Relaxed structures from a DFT study of CF2 adsorbed on bare hexagonal La2O3(0001)

They can include metastable forms and reference structures, such as a clean host or a free molecule. Learned potentials proposed many of the starting structures, and made any amorphous part.

A slab (CF2La36O54), relaxed in r2SCAN+rVV10 with the first 45 atoms held:
93
Lattice="11.7859 0 0 -5.893 10.2069 0 0 0 27" pbc="T T F"
O 1.963 1.134 5
O 5.891 1.134 5
O 9.82 1.134 5
O -0.001 4.536 5
O 3.927 4.536 5
O 7.856 4.536 5
O -1.966 7.938 5
O 1.963 7.938 5
O 5.891 7.938 5
La -0.001 2.267 5.603
La 3.928 2.267 5.603
La 7.856 2.267 5.603
La -1.965 5.67 5.603
La 1.963 5.67 5.603
La 5.892 5.67 5.603
La -3.93 9.072 5.603
La -0.001 9.072 5.603
La 3.928 9.072 5.603
O 3.926 0 7.106
O 7.855 0 7.106
O 11.784 0 7.106
O 1.962 3.402 7.106
O 5.891 3.402 7.106
O 9.819 3.402 7.106
O -0.002 6.805 7.106
O 3.926 6.805 7.106
O 7.855 6.805 7.106
La 1.96 1.131 8.585
La 5.888 1.131 8.585
La 9.817 1.131 8.585
La -0.005 4.533 8.585
La 3.924 4.533 8.585
La 7.853 4.533 8.585
La -1.969 7.936 8.585
La 1.96 7.936 8.585
La 5.888 7.936 8.585
O -0.004 2.265 9.241
O 3.924 2.265 9.241
O 7.853 2.265 9.241
O -1.968 5.668 9.241
O 1.96 5.668 9.241
O 5.889 5.668 9.241
O -3.933 9.07 9.241
O -0.004 9.07 9.241
O 3.924 9.07 9.241
O 1.96 1.131 11.001
O 5.888 1.129 11.029
O 9.819 1.127 11.008
O 0 4.534 11.008
O 3.93 4.537 11.039
O 7.844 4.538 11.047
O -1.968 7.938 11.03
O 1.958 7.937 11.045
O 5.888 7.929 11.039
La 3.908 2.25 11.678
La 7.867 2.249 11.677
La -0.002 2.264 11.687
La -1.947 5.664 11.677
La 1.944 5.663 11.684
La 5.883 5.671 11.669
La -3.927 9.091 11.677
La -0.011 9.074 11.713
La 3.921 9.086 11.684
O 0.008 0.022 13.137
O 3.884 0.02 13.142
O -1.943 3.384 13.143
O 1.944 3.377 13.137
O 7.878 0.043 13.152
O 5.885 3.365 13.207
O -3.905 6.822 13.208
O -0.032 6.757 13.152
O 3.94 6.793 13.188
La 3.929 4.542 14.647
La 7.846 4.537 14.645
La 5.885 7.928 14.647
La 1.959 1.132 14.677
La 9.822 1.14 14.677
La 5.896 1.308 14.682
La -0.009 4.525 14.677
La -2.119 7.841 14.682
La 2.073 7.872 14.679
O -0.045 9.094 15.115
O 1.976 5.632 15.227
O 3.965 9.075 15.227
O 0 2.263 15.267
O 3.91 2.3 15.265
O 7.875 2.311 15.262
O -1.997 5.625 15.261
O 5.891 5.666 15.254
O -3.97 9.065 15.265
C 0.348 8.866 16.399
F -0.838 8.258 17.007
F 0.281 10.197 17.009

A slab (CF2La36O54), relaxed in r2SCAN+rVV10 with the first 45 atoms held:
93
Lattice="11.7859 0 0 -5.893 10.2069 0 0 0 27" pbc="T T F"
O 1.963 1.134 5
O 5.891 1.134 5
O 9.82 1.134 5
O -0.001 4.536 5
O 3.927 4.536 5
O 7.856 4.536 5
O -1.966 7.938 5
O 1.963 7.938 5
O 5.891 7.938 5
La -0.001 2.267 5.603
La 3.928 2.267 5.603
La 7.856 2.267 5.603
La -1.965 5.67 5.603
La 1.963 5.67 5.603
La 5.892 5.67 5.603
La -3.93 9.072 5.603
La -0.001 9.072 5.603
La 3.928 9.072 5.603
O 3.926 0 7.106
O 7.855 0 7.106
O 11.784 0 7.106
O 1.962 3.402 7.106
O 5.891 3.402 7.106
O 9.819 3.402 7.106
O -0.002 6.805 7.106
O 3.926 6.805 7.106
O 7.855 6.805 7.106
La 1.96 1.131 8.585
La 5.888 1.131 8.585
La 9.817 1.131 8.585
La -0.005 4.533 8.585
La 3.924 4.533 8.585
La 7.853 4.533 8.585
La -1.969 7.936 8.585
La 1.96 7.936 8.585
La 5.888 7.936 8.585
O -0.004 2.265 9.241
O 3.924 2.265 9.241
O 7.853 2.265 9.241
O -1.968 5.668 9.241
O 1.96 5.668 9.241
O 5.889 5.668 9.241
O -3.933 9.07 9.241
O -0.004 9.07 9.241
O 3.924 9.07 9.241
O 1.961 1.133 11.029
O 5.886 1.133 11.045
O 9.818 1.125 11.039
O -0.004 4.533 11.001
O 3.924 4.531 11.029
O 7.855 4.53 11.008
O -1.964 7.936 11.008
O 1.966 7.939 11.04
O 5.88 7.941 11.047
La 0.001 2.287 11.678
La 3.917 2.269 11.714
La 7.85 2.281 11.684
La -1.966 5.666 11.687
La 1.944 5.652 11.677
La 5.903 5.651 11.677
La -3.912 9.066 11.677
La -0.02 9.065 11.684
La 3.918 9.074 11.671
O -1.956 3.425 13.138
O 1.921 3.422 13.143
O -3.906 6.787 13.145
O -0.02 6.777 13.137
O 0.025 0.018 13.209
O 5.914 3.445 13.154
O 3.921 6.767 13.208
O -1.996 10.159 13.152
O 1.975 10.197 13.188
La 9.813 1.124 14.649
La 1.966 7.943 14.648
La 5.882 7.94 14.646
La 1.81 1.036 14.684
La 6.002 1.067 14.681
La -0.005 4.535 14.677
La 7.859 4.543 14.677
La 3.933 4.71 14.684
La -1.974 7.927 14.676
O 3.883 2.289 15.118
O 7.894 2.27 15.229
O 0.012 9.033 15.227
O -0.041 2.261 15.267
O -1.964 5.665 15.268
O 1.946 5.702 15.266
O 5.912 5.714 15.262
O -3.961 9.028 15.263
O 3.927 9.069 15.254
C 4.28 2.061 16.401
F 3.096 1.454 17.013
F 4.216 3.393 17.009

A slab (CF2La36O54), relaxed in r2SCAN+rVV10 with the first 45 atoms held:
93
Lattice="11.7859 0 0 -5.893 10.2069 0 0 0 27" pbc="T T F"
O 1.963 1.134 5
O 5.891 1.134 5
O 9.82 1.134 5
O -0.001 4.536 5
O 3.927 4.536 5
O 7.856 4.536 5
O -1.966 7.938 5
O 1.963 7.938 5
O 5.891 7.938 5
La -0.001 2.267 5.603
La 3.928 2.267 5.603
La 7.856 2.267 5.603
La -1.965 5.67 5.603
La 1.963 5.67 5.603
La 5.892 5.67 5.603
La -3.93 9.072 5.603
La -0.001 9.072 5.603
La 3.928 9.072 5.603
O 3.926 0 7.106
O 7.855 0 7.106
O 11.784 0 7.106
O 1.962 3.402 7.106
O 5.891 3.402 7.106
O 9.819 3.402 7.106
O -0.002 6.805 7.106
O 3.926 6.805 7.106
O 7.855 6.805 7.106
La 1.96 1.131 8.585
La 5.888 1.131 8.585
La 9.817 1.131 8.585
La -0.005 4.533 8.585
La 3.924 4.533 8.585
La 7.853 4.533 8.585
La -1.969 7.936 8.585
La 1.96 7.936 8.585
La 5.888 7.936 8.585
O -0.004 2.265 9.241
O 3.924 2.265 9.241
O 7.853 2.265 9.241
O -1.968 5.668 9.241
O 1.96 5.668 9.241
O 5.889 5.668 9.241
O -3.933 9.07 9.241
O -0.004 9.07 9.241
O 3.924 9.07 9.241
O 1.958 1.145 11.017
O 5.871 1.126 11.01
O 9.839 1.118 11.044
O -0.003 4.529 11.046
O 3.93 4.532 11.026
O 7.839 4.549 11.014
O -1.952 7.932 11.02
O 1.962 7.939 11.034
O 5.875 7.932 11.037
La 0.002 2.261 11.69
La 3.926 2.262 11.684
La 7.846 2.265 11.689
La -1.988 5.661 11.668
La 1.974 5.665 11.672
La 5.889 5.668 11.69
La -3.925 9.074 11.695
La -0.001 9.088 11.669
La 3.922 9.067 11.692
O 7.82 0.05 13.125
O 5.912 3.358 13.135
O 9.739 3.411 13.138
O 1.987 3.397 13.173
O -3.88 6.848 13.169
O -0.015 6.81 13.194
O 3.875 6.768 13.152
O -5.781 10.182 13.211
O -2.015 10.164 13.183
La 0.004 4.566 14.639
La -1.847 7.869 14.617
La 1.96 7.918 14.643
La 5.892 1.135 14.678
La 9.798 1.149 14.674
La 1.937 1.233 14.705
La 3.911 4.536 14.65
La 7.869 4.521 14.673
La 5.83 7.907 14.679
O 3.879 9.084 15.143
O -0.042 2.335 15.154
O 3.929 2.283 15.24
O 5.884 5.641 15.177
O 0.026 9.067 15.24
O 7.849 2.263 15.295
O -1.951 5.657 15.261
O 1.961 5.667 15.275
O -3.797 9.04 15.46
C -4.559 8.953 16.587
F 1.141 0.216 16.941
F -3.723 8.553 17.612

A slab (CF2La36O54), relaxed in r2SCAN+rVV10 with the first 45 atoms held:
93
Lattice="11.7859 0 0 -5.893 10.2069 0 0 0 27" pbc="T T F"
O 1.963 1.134 5
O 5.891 1.134 5
O 9.82 1.134 5
O -0.001 4.536 5
O 3.927 4.536 5
O 7.856 4.536 5
O -1.966 7.938 5
O 1.963 7.938 5
O 5.891 7.938 5
La -0.001 2.267 5.603
La 3.928 2.267 5.603
La 7.856 2.267 5.603
La -1.965 5.67 5.603
La 1.963 5.67 5.603
La 5.892 5.67 5.603
La -3.93 9.072 5.603
La -0.001 9.072 5.603
La 3.928 9.072 5.603
O 3.926 0 7.106
O 7.855 0 7.106
O 11.784 0 7.106
O 1.962 3.402 7.106
O 5.891 3.402 7.106
O 9.819 3.402 7.106
O -0.002 6.805 7.106
O 3.926 6.805 7.106
O 7.855 6.805 7.106
La 1.96 1.131 8.585
La 5.888 1.131 8.585
La 9.817 1.131 8.585
La -0.005 4.533 8.585
La 3.924 4.533 8.585
La 7.853 4.533 8.585
La -1.969 7.936 8.585
La 1.96 7.936 8.585
La 5.888 7.936 8.585
O -0.004 2.265 9.241
O 3.924 2.265 9.241
O 7.853 2.265 9.241
O -1.968 5.668 9.241
O 1.96 5.668 9.241
O 5.889 5.668 9.241
O -3.933 9.07 9.241
O -0.004 9.07 9.241
O 3.924 9.07 9.241
O 5.933 1.134 10.983
O 9.772 1.134 10.983
O 7.853 4.508 10.994
O 0.016 4.552 11.044
O 3.903 4.552 11.044
O 1.96 1.117 11.078
O -1.997 7.947 11.058
O 1.96 7.909 11.06
O 5.917 7.947 11.058
La -0.065 2.25 11.666
La 3.985 2.25 11.666
La 7.853 2.278 11.701
La -1.993 5.65 11.695
La 5.913 5.65 11.695
La 1.96 5.671 11.673
La -3.933 9.078 11.695
La -0.015 9.089 11.703
La 3.934 9.089 11.703
O 4.17 0.168 13.127
O 11.536 0.169 13.127
O -1.933 3.4 13.144
O 5.852 3.4 13.144
O 1.96 3.35 13.235
O 7.853 6.558 13.205
O 1.96 10.12 13.222
O -0.116 6.816 13.251
O 4.035 6.816 13.251
F -3.933 9.185 14.248
La 1.959 1.364 14.574
La 5.862 1.094 14.709
La 9.843 1.095 14.708
La 0 4.527 14.656
La 3.919 4.527 14.656
La 1.96 7.965 14.713
La 7.853 4.547 14.777
La -1.924 7.776 14.778
La 5.843 7.775 14.777
O 7.852 2.251 15.227
O 1.96 5.687 15.221
O 0.018 2.276 15.348
O 3.9 2.275 15.347
O -1.897 5.575 15.358
O 5.816 5.575 15.357
O -0.038 9.019 15.38
O 3.958 9.019 15.381
F -3.934 7.601 16.185
C 1.897 0.045 17.316
O -4.04 9.949 18.397

A slab (CF2La36O54), relaxed in r2SCAN+rVV10 with the first 45 atoms held:
93
Lattice="11.7859 0 0 -5.893 10.2069 0 0 0 27" pbc="T T F"
O 1.963 1.134 5
O 5.891 1.134 5
O 9.82 1.134 5
O -0.001 4.536 5
O 3.927 4.536 5
O 7.856 4.536 5
O -1.966 7.938 5
O 1.963 7.938 5
O 5.891 7.938 5
La -0.001 2.267 5.603
La 3.928 2.267 5.603
La 7.856 2.267 5.603
La -1.965 5.67 5.603
La 1.963 5.67 5.603
La 5.892 5.67 5.603
La -3.93 9.072 5.603
La -0.001 9.072 5.603
La 3.928 9.072 5.603
O 3.926 0 7.106
O 7.855 0 7.106
O 11.784 0 7.106
O 1.962 3.402 7.106
O 5.891 3.402 7.106
O 9.819 3.402 7.106
O -0.002 6.805 7.106
O 3.926 6.805 7.106
O 7.855 6.805 7.106
La 1.96 1.131 8.585
La 5.888 1.131 8.585
La 9.817 1.131 8.585
La -0.005 4.533 8.585
La 3.924 4.533 8.585
La 7.853 4.533 8.585
La -1.969 7.936 8.585
La 1.96 7.936 8.585
La 5.888 7.936 8.585
O -0.004 2.265 9.241
O 3.924 2.265 9.241
O 7.853 2.265 9.241
O -1.968 5.668 9.241
O 1.96 5.668 9.241
O 5.889 5.668 9.241
O -3.933 9.07 9.241
O -0.004 9.07 9.241
O 3.924 9.07 9.241
O 1.952 1.095 10.98
O 5.919 1.149 11.03
O 9.802 1.131 11.049
O 5.932 7.948 10.989
O -2.025 7.952 10.982
O 0.036 4.544 11.084
O 7.842 4.506 11.051
O 3.887 4.552 11.067
O 1.971 7.924 11.1
La 0.021 2.249 11.695
La 3.902 2.245 11.689
La 7.865 2.272 11.657
La -1.959 5.683 11.711
La 5.875 5.684 11.693
La 3.983 9.045 11.669
La -3.935 9.089 11.697
La -0.062 9.053 11.655
La 1.962 5.681 11.755
O 4.192 6.917 13.106
O -0.283 7.001 13.097
O -0.006 0.024 13.162
O 4.001 0.063 13.187
O 2.008 3.073 13.206
O -1.904 3.423 13.206
O 7.851 6.707 13.227
O 1.904 10.182 13.225
O 5.693 3.367 13.277
O 1.948 5.77 14.422
La 5.978 1.059 14.579
La 9.788 1.108 14.626
La 1.95 8.059 14.56
La 3.898 4.509 14.712
La 7.866 4.568 14.717
La -1.938 7.904 14.709
La 5.874 7.898 14.695
La 1.873 1.156 14.802
La 0.019 4.417 14.778
O 7.841 2.278 15.213
O -3.934 9.069 15.214
O -0.136 2.159 15.339
O 0.022 9.072 15.347
O 3.909 9.056 15.285
O -1.931 5.626 15.372
O 5.839 5.628 15.366
F 4.07 2.126 15.534
F 2.045 3.696 16.097
C 1.535 1.555 17.697
O 1.202 2.001 18.675

A slab (CF2La36O54), relaxed in r2SCAN+rVV10 with the first 45 atoms held:
93
Lattice="11.7859 0 0 -5.893 10.2069 0 0 0 27" pbc="T T F"
O 1.963 1.134 5
O 5.891 1.134 5
O 9.82 1.134 5
O -0.001 4.536 5
O 3.927 4.536 5
O 7.856 4.536 5
O -1.966 7.938 5
O 1.963 7.938 5
O 5.891 7.938 5
La -0.001 2.267 5.603
La 3.928 2.267 5.603
La 7.856 2.267 5.603
La -1.965 5.67 5.603
La 1.963 5.67 5.603
La 5.892 5.67 5.603
La -3.93 9.072 5.603
La -0.001 9.072 5.603
La 3.928 9.072 5.603
O 3.926 0 7.106
O 7.855 0 7.106
O 11.784 0 7.106
O 1.962 3.402 7.106
O 5.891 3.402 7.106
O 9.819 3.402 7.106
O -0.002 6.805 7.106
O 3.926 6.805 7.106
O 7.855 6.805 7.106
La 1.96 1.131 8.585
La 5.888 1.131 8.585
La 9.817 1.131 8.585
La -0.005 4.533 8.585
La 3.924 4.533 8.585
La 7.853 4.533 8.585
La -1.969 7.936 8.585
La 1.96 7.936 8.585
La 5.888 7.936 8.585
O -0.004 2.265 9.241
O 3.924 2.265 9.241
O 7.853 2.265 9.241
O -1.968 5.668 9.241
O 1.96 5.668 9.241
O 5.889 5.668 9.241
O -3.933 9.07 9.241
O -0.004 9.07 9.241
O 3.924 9.07 9.241
O 5.91 1.144 10.994
O 9.792 1.169 10.983
O 3.898 4.542 11.044
O 7.873 4.493 10.983
O 1.954 7.909 11.044
O 1.964 1.101 11.059
O 0.019 4.547 11.06
O 5.9 7.943 11.078
O -1.993 7.955 11.059
La -0.016 2.247 11.703
La 3.952 2.253 11.695
La 7.841 2.259 11.701
La 5.932 5.623 11.666
La -1.99 5.667 11.703
La 1.957 5.666 11.673
La -3.94 9.066 11.695
La -0.001 9.1 11.695
La 3.907 9.131 11.666
O 11.51 0.124 13.127
O 5.87 3.43 13.143
O 7.827 6.503 13.127
O 1.978 10.173 13.144
O 4.136 0.119 13.205
O -1.896 3.442 13.222
O 3.967 6.826 13.235
O 2.004 3.296 13.251
O -0.072 6.891 13.251
F -4.033 9.013 14.247
La 5.687 7.819 14.573
La 9.862 1.127 14.709
La -0.03 4.519 14.713
La 3.927 4.541 14.656
La 7.871 4.575 14.708
La 1.968 7.934 14.656
La 5.877 1.124 14.778
La 2.076 1.251 14.778
La -1.807 7.977 14.777
O 7.865 2.272 15.227
O 1.943 5.658 15.222
O 5.868 5.683 15.348
O 3.928 9.044 15.347
O 0.057 2.262 15.381
O 3.968 2.374 15.358
O -1.942 5.723 15.381
O 0.112 9.054 15.358
F -2.661 9.804 16.185
C 6.85 8.442 17.315
O -4.659 8.57 18.396
